Relaxed structures: amorphous SiO2/HfO2 with an oxide layer of 75% P and 25% Tl

Each slab has the added oxide between SiO2 below and HfO2 above. Learned potentials melted, quenched and relaxed it. DFT then relaxed only its middle, for up to 12 steps.

A slab (Hf24O112P6Si24Tl2), relaxed in r2SCAN:
168
Lattice="10.5 0 0 0 10.5 0 0 0 30" pbc="T T F"
O 7.487 4.775 5.172
O 4.785 4.361 5.281
O 6.222 2.207 5.444
O 2.153 3.563 5.641
O 9.976 4.324 5.606
O 9.567 6.902 5.637
Si 6.265 3.812 5.73
O 0.274 1.742 5.931
Si 8.825 5.439 5.935
O 1.538 8.068 5.857
O 9.984 9.557 6.026
O 6.051 10.086 6.004
O 8.296 1.01 6.098
Si 0.625 3.317 6.175
Si 3.409 4.463 6.164
O 2.889 5.972 6.186
O 4.306 8.141 6.261
Si 6.728 1.001 6.428
Si 10.488 8.053 6.375
Si 9.77 0.587 6.519
Si 2.859 7.511 6.626
Si 5.507 8.925 7.007
O 6.395 3.799 7.351
O 8.242 5.737 7.421
O 6.797 7.999 7.445
O 0.604 3.731 7.73
O 3.838 4.085 7.698
O 0.049 7.833 8.027
O 9.853 0.628 8.126
O 6.477 1.127 8.056
Si 7.15 6.618 8.239
O 2.609 7.785 8.21
O 4.895 9.647 8.326
Si 5.287 4.387 8.36
O 5.663 5.964 8.426
Si 1.265 8.142 9.028
Si 5.984 0.072 9.178
O 1.415 1.85 9.293
Si 0.761 3.346 9.284
Si 0.407 0.564 9.391
O 1.254 9.699 9.427
O 7.84 7.022 9.63
O 7.255 9.658 9.672
O 5.227 3.775 9.864
O 1.633 4.53 9.909
O 9.901 3.23 10.194
O 3.532 6.187 10.322
O 1.109 7.171 10.31
Si 7.173 8.246 10.446
O 5.534 0.85 10.529
O 5.599 7.943 10.592
Si 1.989 5.876 10.692
O 10.152 0.718 10.82
O 7.902 1.85 11.293
Si 9.485 2.117 11.323
Si 4.634 6.876 11.3
Si 5.046 4.064 11.454
Si 6.413 1.46 11.772
O 5.545 5.576 11.78
O 7.961 8.293 11.841
O 3.521 3.943 12.077
O 5.79 2.88 12.252
O 1.742 5.609 12.301
O 3.819 7.608 12.448
O 10.011 2.598 12.797
O 6.408 0.406 13.006
P 2.646 4.65 13.197
P 7.723 7.944 13.355
O 6.219 7.908 13.598
O 8.454 6.715 13.725
O 1.853 3.701 13.99
O 8.266 9.242 14.018
O 3.546 5.538 14.076
Si 7.382 0.115 14.289
O 8.421 1.333 14.27
Si 9.604 2.398 14.364
Hf 4.371 7.499 14.355
O 3.88 9.522 14.74
Tl 10.456 6.041 14.754
O 9.07 3.752 15.09
O 0.276 1.737 15.372
O 1.516 10.141 15.494
Tl 4.63 3.488 15.749
O 2.508 7.858 15.725
O 6.738 10.465 15.732
O 5.267 6.617 15.868
P 2.87 9.384 15.868
P 0.399 0.482 16.297
O 9.569 10.259 16.323
Si 8.507 3.865 16.7
O 7.161 4.736 16.888
O 8.097 2.316 16.989
O 8.011 7.27 17.054
O 3.38 9.825 17.207
O 3.042 4.681 17.35
O 0.083 7.313 17.331
Hf 7.809 0.484 17.392
Hf 2.201 6.441 17.355
O 9.787 4.407 17.511
Hf 6.137 6.381 17.576
O 0.913 0.681 17.696
O 3.804 7.291 17.959
P 9.206 7.368 17.995
O 6.028 0.598 18.376
O 9.018 8.787 18.687
O 8.984 0.694 19.037
O 5.293 5.262 19.061
Hf 4 8.934 19.121
O 4.497 2.422 19.242
O 1.706 6.084 19.217
O 9.041 6.418 19.199
O 5.926 7.856 19.213
Hf 3.349 4.093 19.328
O 1.99 9.019 19.439
Hf 0.219 9.948 19.428
O 1.555 3.396 19.478
Hf 10.406 4.473 19.496
P 5.427 1.261 19.653
O 9.161 3.178 20.153
O 4.538 0.144 20.254
O 6.576 1.785 20.509
Hf 5.251 6.45 20.699
O 10.431 8.234 20.72
Hf 8.628 1.437 20.838
O 3.664 7.726 20.757
Hf 8.352 8.053 20.813
Hf 1.597 7.127 20.972
O 10.474 0.381 21.105
O 3.671 5.076 21.092
O 7.581 9.863 21.095
O 0.281 5.517 21.21
O 7.153 6.545 21.285
O 1.88 3.434 22.78
O 5.383 3.431 22.778
O 8.878 3.433 22.777
O 1.885 8.684 22.784
O 5.378 8.682 22.777
O 8.88 8.681 22.78
O 1.88 0.711 22.976
O 5.378 0.71 22.977
O 8.88 0.708 22.974
O 1.881 5.962 22.974
O 5.381 5.959 22.972
O 8.881 5.961 22.974
Hf 0.13 4.849 23.262
Hf 3.63 4.847 23.26
Hf 7.129 4.847 23.261
Hf 0.13 10.098 23.265
Hf 3.629 10.097 23.266
Hf 7.128 10.097 23.262
Hf 1.88 2.184 24.364
Hf 5.38 2.184 24.365
Hf 8.879 2.185 24.362
Hf 1.882 7.433 24.366
Hf 5.381 7.434 24.362
Hf 8.881 7.434 24.365
O 0.127 3.481 24.735
O 3.631 3.479 24.736
O 7.13 3.481 24.738
O 0.129 8.73 24.74
O 3.633 8.729 24.742
O 7.127 8.73 24.737
O 0.129 1.039 24.789
O 3.628 1.038 24.791
O 7.13 1.039 24.787
O 0.131 6.288 24.789
O 3.632 6.286 24.787
O 7.131 6.288 24.786

A slab (Hf24O112P6Si24Tl2), relaxed in r2SCAN:
168
Lattice="10.5 0 0 0 10.5 0 0 0 30" pbc="T T F"
O 8.751 1.072 5.146
O 0.899 1.515 5.263
O 9.747 3.645 5.354
O 7.981 8.925 5.424
O 6.188 0.344 5.624
O 9.071 6.394 5.63
O 3.649 1.097 5.678
Si 9.928 2.061 5.734
Si 7.746 10.481 5.863
O 7.373 4.471 6.003
Si 8.949 4.845 6.135
Si 2.13 1.106 6.261
Si 8.864 7.868 6.305
O 10.311 8.581 6.384
Si 5.07 1.144 6.476
O 5.533 2.681 6.643
O 1.906 10.106 6.838
Si 6.373 3.944 7.153
O 9.815 1.931 7.363
O 2.064 2.247 7.395
O 8.029 0.079 7.469
O 5.334 5.141 7.494
Si 0.784 9.171 7.521
O 9.45 4.824 7.692
O 8.181 7.773 7.79
O 4.922 0.519 7.976
O 1.421 7.861 8.207
Si 9.256 0.728 8.302
O 7.304 3.575 8.447
O 10.433 10.126 8.533
O 3.167 4.187 8.643
Si 4.35 5.271 8.762
O 3.718 6.763 8.842
Si 2.384 2.801 8.858
Si 8.525 4.511 8.997
Si 2.281 7.26 9.411
Si 8.058 7.475 9.375
Si 4.605 0.847 9.525
O 7.927 5.892 9.539
O 3.232 1.684 9.643
O 8.741 1.25 9.72
O 1.085 3.018 9.754
O 5.248 4.937 10.049
O 5.737 1.787 10.206
O 1.649 5.981 10.2
O 6.753 7.99 10.22
O 9.352 8.084 10.176
O 9.301 3.97 10.29
O 4.452 10.021 10.434
O 2.306 8.41 10.533
Si 0.133 3.379 10.988
Si 8.815 1.223 11.345
Si 5.085 4.934 11.644
Si 1.996 5.546 11.741
Si 9.32 8.675 11.706
Si 5.946 2.006 11.807
O 10.141 2.058 11.788
Si 6.592 7.673 11.832
O 8.825 10.193 11.788
O 3.492 4.98 11.941
O 0.872 4.402 12.03
O 7.532 1.877 12.062
Si 1.906 8.417 12.106
Si 4.495 9.912 12.067
O 5.957 6.203 12.18
O 5.588 3.525 12.256
O 0.323 8.735 12.311
O 8.127 7.793 12.438
O 5.583 8.771 12.446
O 5.033 0.878 12.565
O 1.981 6.88 12.67
O 3.031 9.455 12.682
Tl 9.086 5.254 14.701
Tl 6.016 4.15 15.356
O 4.532 2.537 15.618
O 8.51 3.094 15.885
O 8.034 7.716 16.628
O 0.251 3.774 16.684
O 10.106 1.384 16.945
P 9.537 2.803 16.945
O 10.286 6.651 16.971
O 2.39 0.621 17.104
Hf 3.877 1.992 17.27
O 10.204 9.11 17.266
P 9.375 7.834 17.438
O 5.316 0.411 17.539
O 3.126 4.282 17.484
O 5.224 5.929 17.484
Hf 1.105 5.288 17.692
O 2.724 6.595 17.769
Hf 0.802 0.198 18.075
P 3.854 5.573 18.06
O 4.939 8.502 18.164
Hf 6.737 7.441 18.339
O 8.993 3.055 18.376
P 5.347 9.895 18.648
O 5.002 2.781 18.712
O 8.84 7.655 18.852
O 6.764 9.517 19.259
O 2.055 1.872 19.37
O 0.482 4.957 19.402
O 3.952 5.406 19.582
O 1.393 9.429 19.699
O 10.2 0.784 19.784
O 6.86 6.224 19.782
O 4.493 10.498 19.83
O 7.223 1.498 20.324
Hf 9.04 2.373 20.283
Hf 5.344 2.288 20.502
O 0.785 7.208 20.461
O 3.352 7.979 20.512
P 1.856 8.245 20.602
P 1.976 2.327 20.814
O 8.797 4.128 21.127
O 0.722 3.149 21.162
O 3.291 3.101 21.154
O 5.793 3.948 21.395
Hf 0.174 5.364 21.371
O 8.93 9.147 21.431
Hf 7.277 5.463 21.532
Hf 0.04 10.204 21.519
Hf 7.287 10.195 21.509
Hf 3.942 5.164 21.555
Hf 4.08 9.65 21.733
O 1.958 1.1 21.811
O 5.797 8.892 21.809
O 1.783 8.96 22.011
O 5.322 0.906 22.069
O 9.088 1.141 22.065
O 2.08 5.784 22.054
O 5.44 6.325 22.128
O 9.043 6.395 22.075
O 0.263 5.093 23.706
O 3.755 5.086 23.703
O 7.256 5.087 23.701
O 0.255 10.343 23.701
O 3.757 10.338 23.698
O 7.261 10.336 23.699
O 0.258 2.371 23.892
O 3.758 2.364 23.895
O 7.26 2.363 23.895
O 0.26 7.619 23.894
O 3.758 7.613 23.897
O 7.26 7.613 23.895
Hf 2.006 1.252 24.181
Hf 5.507 1.25 24.182
Hf 9.01 1.251 24.184
Hf 2.008 6.5 24.189
Hf 5.508 6.5 24.186
Hf 9.01 6.502 24.185
Hf 0.259 3.837 25.287
Hf 3.757 3.835 25.286
Hf 7.259 3.835 25.284
Hf 0.259 9.089 25.285
Hf 3.759 9.086 25.283
Hf 7.26 9.086 25.284
O 2.006 2.687 25.71
O 5.509 2.687 25.709
O 9.01 2.688 25.712
O 2.008 5.13 25.665
O 5.507 5.128 25.659
O 9.006 5.129 25.656
O 2.008 7.94 25.713
O 5.509 7.938 25.709
O 9.01 7.938 25.712
O 2.007 10.381 25.653
O 5.508 10.379 25.655
O 9.007 10.38 25.659

A slab (Hf24O112P6Si24Tl2), relaxed in r2SCAN:
168
Lattice="10.5 0 0 0 10.5 0 0 0 31" pbc="T T F"
O 8.5 3.417 5.343
O 6.526 1.433 5.862
Si 7.221 2.867 6.263
O 3.839 0.305 6.431
O 5.876 3.805 6.476
Si 9.366 3.855 6.733
Si 5.399 0.698 6.828
O 9.153 5.465 6.885
O 0.466 3.497 6.953
O 6.089 9.77 7.096
O 1.533 9.385 7.282
Si 2.679 0.043 7.579
O 8.234 2.994 7.615
O 3.312 3.668 7.576
O 7.688 7.738 7.673
O 1.906 1.447 7.811
Si 4.943 3.433 7.786
Si 1.785 3.06 7.878
O 5.182 1.82 8.018
Si 8.811 6.591 8.006
O 10.291 7.312 8.198
Si 6.584 8.789 8.263
Si 1.046 8.331 8.461
O 2.461 7.602 8.905
O 5.242 8.067 8.886
O 3.459 9.999 8.925
O 5.672 4.279 8.966
O 8.081 5.749 9.203
O 7.314 9.8 9.312
O 1.367 3.552 9.374
Si 3.756 8.474 9.457
O 0.505 9.265 9.675
Si 6.88 4.874 9.904
O 9.175 0.78 10.455
O 7.594 3.599 10.622
O 0.177 6.771 10.725
Si 8.137 10.042 10.66
Si 1.743 3.256 10.908
Si 0.03 8.384 10.992
O 3.29 2.813 11.095
O 3.746 8.567 11.071
O 8.935 8.699 11.111
O 6.256 5.726 11.2
O 0.803 2.059 11.453
O 1.496 4.634 11.715
Si 9.898 1.36 11.777
O 7.129 10.479 11.827
Si 0.296 5.692 11.918
O 9.414 4.902 11.989
Si 8.301 3.765 12.07
O 0.989 8.609 12.244
O 5.278 1.707 12.508
Si 4.105 2.826 12.504
O 8.941 2.395 12.563
Si 3.591 9.157 12.577
O 4.643 4.322 12.736
Si 5.99 5.195 12.736
O 2.783 0.072 12.781
O 9.994 0.117 12.785
Si 6.037 0.337 12.919
O 5.084 9.556 13.09
O 7.226 4.242 13.166
O 0.467 6.45 13.334
O 2.939 8.063 13.567
O 3.051 2.507 13.695
Si 1.31 7.827 13.757
O 5.931 6.339 13.927
Si 2.561 1.023 14.075
O 6.78 0.616 14.347
Si 10.398 10.418 14.328
O 1.039 1.037 14.593
O 0.405 8.919 14.646
O 9.098 0.35 15.201
O 3.471 0.453 15.318
O 1.698 6.846 15.28
P 5.681 5.979 15.473
P 7.607 0.433 15.632
O 4.174 6.507 15.594
O 5.736 4.515 15.679
Tl 9.59 5.725 15.744
P 2.764 6.456 16.29
O 6.621 6.812 16.343
O 7.253 9.719 16.462
O 7.386 1.607 16.585
P 3.206 0.631 16.863
O 2.451 5.087 16.867
O 1.772 0.051 17.177
O 3.268 2.057 17.288
O 2.821 7.505 17.376
O 0.489 2.962 17.575
O 4.16 10.132 17.555
Tl 5.407 3.397 17.888
O 9.155 7.581 17.886
Hf 7.516 0.332 18.346
O 9.384 0.486 18.261
Hf 7.045 7.048 18.523
Hf 0.734 1.288 18.629
Hf 1.403 4.389 18.574
O 5.363 6.022 18.559
Hf 2.766 9.007 18.685
O 0.478 6.184 18.828
P 10.194 7.487 18.999
O 0.713 8.693 19.064
O 7.035 9.005 19.056
O 8.124 5.543 19.283
O 2.479 0.274 19.629
O 3.106 4.87 19.685
O 1.572 2.829 19.838
O 9.622 3.755 20.031
O 3.6 8.04 20.121
O 6.795 0.707 20.223
O 7.065 3.61 20.328
Hf 4.515 6.265 20.323
P 8.331 4.526 20.422
O 9.55 7.673 20.386
O 10.41 0.792 20.532
O 6.314 7.253 20.625
Hf 6.63 9.171 21.162
O 4.474 2.08 21.322
Hf 10.269 9.436 21.274
Hf 3.034 3.602 21.399
Hf 3.164 0.468 21.477
Hf 0.016 2.658 21.616
Hf 6.702 2.173 21.677
O 4.639 4.91 21.831
O 8.458 5.064 21.818
O 1.302 4.45 21.944
O 8.396 9.738 21.904
O 4.977 9.995 21.893
O 1.856 1.872 22.047
O 8.569 2.1 22.009
O 1.565 9.721 21.971
O 3.196 8.663 23.548
O 3.194 3.412 23.557
O 6.691 3.416 23.56
O 10.197 3.419 23.555
O 6.696 8.667 23.552
O 10.195 8.669 23.556
O 6.698 0.695 23.745
O 10.197 0.695 23.742
O 3.195 5.938 23.744
O 6.697 5.942 23.747
O 3.197 0.69 23.75
O 10.194 5.946 23.753
Hf 1.442 4.827 24.039
Hf 4.945 4.823 24.038
Hf 8.446 4.829 24.041
Hf 1.446 10.077 24.034
Hf 4.947 10.077 24.035
Hf 8.447 10.078 24.035
Hf 3.196 2.161 25.141
Hf 6.697 2.16 25.14
Hf 10.197 2.162 25.137
Hf 3.197 7.411 25.132
Hf 6.697 7.413 25.136
Hf 10.196 7.416 25.141
O 1.442 3.454 25.513
O 4.942 3.456 25.517
O 8.448 3.454 25.511
O 1.448 8.706 25.507
O 4.945 8.706 25.506
O 8.445 8.708 25.509
O 1.445 1.012 25.563
O 4.949 1.014 25.562
O 8.447 1.012 25.563
O 1.448 6.265 25.564
O 4.946 6.264 25.558
O 8.444 6.266 25.569

A slab (Hf24O112P6Si24Tl2), relaxed in r2SCAN:
168
Lattice="10.5 0 0 0 10.5 0 0 0 30" pbc="T T F"
O 1.021 2.878 5.291
O 8.848 3.365 5.271
O 9.662 0.844 5.422
O 8.934 8.699 5.419
O 3.728 3.622 5.457
O 1.872 5.429 5.478
O 8.555 5.945 5.501
O 5.6 1.878 5.759
Si 10.038 2.383 5.811
O 6.349 4.383 5.753
Si 2.183 3.877 5.887
Si 7.954 4.515 6.017
O 3.03 7.819 6.105
Si 5.149 3.364 6.205
Si 9.135 7.288 6.22
Si 8.817 10.15 6.154
O 4.617 9.996 6.274
O 7.244 10.468 6.27
Si 1.817 6.752 6.433
O 0.26 7.228 6.398
Si 5.798 0.552 6.65
Si 4.233 8.568 6.94
O 5.679 7.827 7.135
O 10.024 2.492 7.439
O 2.139 3.711 7.508
O 8.171 4.303 7.633
O 8.223 7.359 7.579
O 9.385 9.998 7.655
O 4.959 3.397 7.833
O 2.187 6.271 7.945
O 5.723 0.973 8.232
Si 6.803 7.678 8.304
Si 9.48 3.697 8.381
O 0.044 4.913 8.484
Si 1.66 4.864 8.54
O 3.749 8.803 8.454
O 1.15 9.013 8.452
Si 10.202 9.527 8.936
Si 5.459 2.366 8.995
O 6.924 9.017 9.133
O 6.442 6.386 9.218
Si 2.487 9.038 9.421
O 10.47 0.365 9.82
O 6.804 2.83 9.829
O 9.499 3.172 9.895
O 2.266 4.619 10.018
O 9.189 8.758 9.993
O 4.335 2.23 10.155
O 2.393 10.405 10.327
O 2.584 7.798 10.471
Si 7.601 9.014 10.645
Si 6.406 6.354 10.825
Si 0.958 0.345 11.095
O 6.007 9.845 11.072
Si 7.101 3.374 11.334
O 4.858 6.452 11.27
Si 10.063 3.076 11.406
O 7.036 4.978 11.387
O 7.281 7.574 11.405
Si 2.141 4.564 11.637
O 0.604 1.86 11.671
Si 3.5 7.231 11.661
Si 4.334 2.294 11.771
O 0.531 4.307 11.929
O 8.231 9.89 12.042
O 8.533 2.978 12.091
O 3.156 3.362 12.18
O 5.849 2.803 12.26
O 2.599 6.001 12.309
Si 5.006 9.869 12.29
O 4.19 0.793 12.429
O 0.808 9.893 12.358
O 4.026 8.559 12.542
P 7.672 10.008 13.445
O 6.135 9.816 13.59
O 8.206 0.664 14.206
O 8.266 8.652 14.203
Tl 0.499 0.066 14.398
Tl 7.138 2.866 14.745
O 5.083 1.567 15.533
P 7.929 8.202 15.648
O 0.199 2.941 15.736
O 6.64 7.415 15.692
O 0.278 5.456 15.911
O 9.049 7.162 16.015
O 0.974 7.931 15.962
O 2.947 0.251 16.166
O 4.381 5.844 16.348
P 4.422 0.629 16.446
P 0.042 6.894 16.498
O 5.168 9.774 16.53
O 7.89 9.375 16.582
O 3.564 3.449 16.682
P 0.027 4.032 16.688
Hf 4.878 7.827 16.694
P 4.406 4.594 17.206
Hf 1.593 9.683 17.35
O 9.134 4.166 17.382
O 3.075 8.251 17.574
O 5.84 4.242 17.703
O 1.04 4.072 17.894
O 10.211 9.36 17.873
O 4.338 1.167 17.993
O 0.072 6.707 18.004
O 6.993 1.23 18.186
O 9.439 1.375 18.341
O 1.648 1.062 18.379
Hf 2.845 2.686 18.537
O 5.396 7.815 18.532
Hf 8.338 10.1 18.452
Hf 8.117 2.872 18.637
O 3.705 4.833 18.613
O 8.36 8.113 19.122
O 1.646 9.163 19.423
Hf 3.327 8.038 19.611
Hf 5.598 1.028 19.727
Hf 10.399 8.071 19.664
Hf 0.277 1.359 19.844
Hf 5.469 4.65 19.868
Hf 0.663 4.978 19.869
O 6.978 5.859 19.893
O 6.677 2.928 20.02
O 1.756 6.599 19.97
O 6.855 9.937 19.955
O 4.185 2.692 20.149
O 1.55 3.038 20.085
Hf 6.654 7.796 20.095
O 9.474 2.987 20.22
O 4.21 9.784 20.301
O 9.663 10.04 20.297
O 9.682 6.228 20.375
O 4.429 6.466 20.433
O 0.264 1.117 21.939
O 0.265 4.612 21.943
O 0.265 8.118 21.941
O 5.517 1.12 21.959
O 5.515 4.619 21.958
O 5.517 8.114 21.957
O 2.989 1.116 22.146
O 8.236 1.113 22.143
O 2.99 4.613 22.149
O 8.235 4.615 22.137
O 2.991 8.118 22.148
O 8.236 8.113 22.134
Hf 4.107 2.864 22.444
Hf 9.353 2.865 22.421
Hf 4.108 6.366 22.442
Hf 9.355 6.364 22.421
Hf 4.105 9.867 22.441
Hf 9.353 9.864 22.42
Hf 1.512 1.114 23.529
Hf 6.772 1.112 23.541
Hf 1.516 4.611 23.531
Hf 6.772 4.614 23.538
Hf 1.516 8.115 23.529
Hf 6.774 8.111 23.536
O 0.222 2.863 23.896
O 5.478 2.868 23.918
O 0.223 6.365 23.895
O 5.476 6.365 23.918
O 0.22 9.87 23.895
O 5.476 9.867 23.913
O 2.664 2.861 23.965
O 7.92 2.865 23.954
O 2.663 6.364 23.958
O 7.921 6.364 23.952
O 2.661 9.864 23.962
O 7.92 9.858 23.954

A slab (Hf24O112P6Si24Tl2), relaxed in r2SCAN:
168
Lattice="10.5 0 0 0 10.5 0 0 0 30" pbc="T T F"
O 0.058 4.29 5.117
O 0.013 8.662 5.109
O 9.067 2.102 5.226
O 8.322 10.027 5.188
O 1.52 6.485 5.36
O 8.272 7.332 5.383
O 2.578 8.879 5.449
O 6.614 1.457 5.507
O 2.605 4.09 5.482
O 8.034 4.657 5.58
Si 9.26 3.594 5.786
Si 1.286 8.006 5.838
Si 9.034 8.709 5.759
Si 8.101 0.973 5.862
Si 1.323 4.971 5.857
O 4.821 10.1 5.872
O 4.25 2.17 5.966
O 4.728 7.453 6.003
O 4.949 4.838 6.305
Si 3.943 8.838 6.299
Si 5.319 1.043 6.362
Si 3.852 3.66 6.395
Si 8.076 6.075 6.386
Si 5.199 6.271 7.009
O 6.773 6.34 7.27
O 9.481 3.463 7.403
O 9.126 8.83 7.383
O 8.233 0.871 7.485
O 1.112 4.947 7.485
O 9.29 6.03 7.468
O 1.049 8.034 7.45
O 3.565 8.89 7.878
O 5.707 0.946 7.953
O 3.523 3.583 7.955
Si 10.117 4.784 8.107
Si 10.39 8.672 8.386
O 4.507 6.543 8.457
Si 7.152 0.854 8.704
O 1.491 1.993 8.732
O 0.371 10.113 8.963
Si 4.045 7.932 9.129
Si 2.761 2.921 9.157
O 7.439 9.985 9.479
O 10.069 4.705 9.68
O 10.091 7.739 9.671
Si 0.691 0.973 9.762
O 7.341 2.049 9.789
O 5.263 8.665 9.844
O 3.757 1.985 10.037
O 2.26 4.158 10.066
O 9.81 1.557 10.398
O 3.033 7.546 10.37
Si 6.687 8.965 10.47
O 7.629 7.672 10.602
O 1.679 0.804 11.043
Si 8.415 2.107 11.011
Si 9.192 7.593 11.007
Si 9.801 4.694 11.266
Si 3.091 1.518 11.453
O 8.627 3.623 11.551
Si 2.186 4.261 11.668
O 9.389 6.17 11.726
P 3.004 7.207 11.927
O 6.524 9.648 11.903
O 0.628 4.298 12.09
O 2.937 5.645 12.061
O 9.582 8.767 12.058
O 3.996 0.557 12.322
O 7.839 1.334 12.325
O 2.886 2.944 12.276
O 4.469 7.487 12.459
O 1.932 7.92 12.61
Si 7.122 0.079 13.047
O 6.099 5.634 13.11
Si 9.661 9.101 13.628
P 5.349 6.791 13.667
O 8.231 9.819 14.014
O 0.314 10.149 13.995
O 6.268 7.941 14.114
O 6.02 0.245 14.221
Hf 3.892 0.63 14.305
O 2.014 1.365 14.307
O 9.692 7.75 14.523
Tl 7.685 4.341 14.575
O 4.383 6.481 14.796
P 0.692 0.891 14.949
O 10.128 1.93 14.971
O 3.548 9.552 15.322
O 4.6 2.069 15.464
Hf 6.612 9.207 15.683
P 9.571 7.485 16.099
O 4.086 4.328 16.228
O 1.042 0.278 16.306
O 9.437 6.013 16.3
O 8.2 8.178 16.501
Tl 0.433 3.89 16.598
P 4.662 3.001 16.657
O 0.208 8.23 16.745
Hf 2.195 9.041 16.724
Hf 4.389 6.273 16.873
O 2.691 7.159 16.908
O 5.599 8.081 16.879
O 6.932 0.184 17.097
O 6.111 3.113 17.128
O 6.468 5.73 17.4
O 3.792 2.361 17.797
O 8.869 3.293 18.185
O 3.173 9.608 18.276
Hf 6.962 7.495 18.533
P 7.108 0.253 18.624
Hf 7.169 4.2 18.573
O 3.613 5.242 18.663
O 8.531 0.668 19.021
O 6.709 9.425 19.246
O 6.129 1.264 19.257
O 8.805 7.866 19.259
O 0.403 6.02 19.434
O 4.969 7.425 19.357
O 0.835 3.145 19.551
Hf 4.327 2.045 19.661
Hf 1.865 4.847 19.712
Hf 9.538 2.323 19.812
O 5.653 3.668 19.814
O 6.963 5.895 19.814
Hf 3.436 8.739 20.006
Hf 4.941 5.56 20.262
O 1.469 8.463 20.251
O 3.45 0.47 20.543
Hf 10.191 7.511 20.481
O 3.382 3.627 20.706
O 8.262 3.574 20.705
O 3.198 6.46 20.935
O 9.316 1.212 21.685
O 4.269 9.093 21.943
O 1.451 1.685 22.011
O 1.254 4.976 21.952
O 9.424 6.026 22.135
O 9.596 8.856 22.191
O 6.007 5.24 22.251
O 6.912 8.614 22.332
Hf 2.8 0.063 22.532
Hf 2.515 3.408 22.497
Hf 7.499 3.721 22.518
Hf 7.941 10.46 22.6
O 6.804 1.799 22.673
Hf 2.407 6.67 22.754
O 1.949 8.639 22.869
O 3.828 1.959 23.024
Hf 8.078 7.143 23.28
Hf 10.498 1.644 23.443
O 3.443 4.865 23.503
O 9.132 3.14 23.564
Hf 10.287 4.952 23.66
Hf 5.286 8.779 23.735
Hf 0.171 8.923 23.901
O 8.009 5.215 23.966
O 3.99 7.193 23.961
O 9.321 0.101 24.108
O 1.319 0.195 24.053
Hf 5.413 1.55 24.106
O 1.095 3.333 24.085
Hf 5.297 5.452 24.066
O 0.87 6.612 24.146
O 6.605 10.36 24.226
O 4.092 10.342 24.265
O 6.375 7.165 24.499
O 5.744 3.5 24.58
O 9.137 7.901 24.673
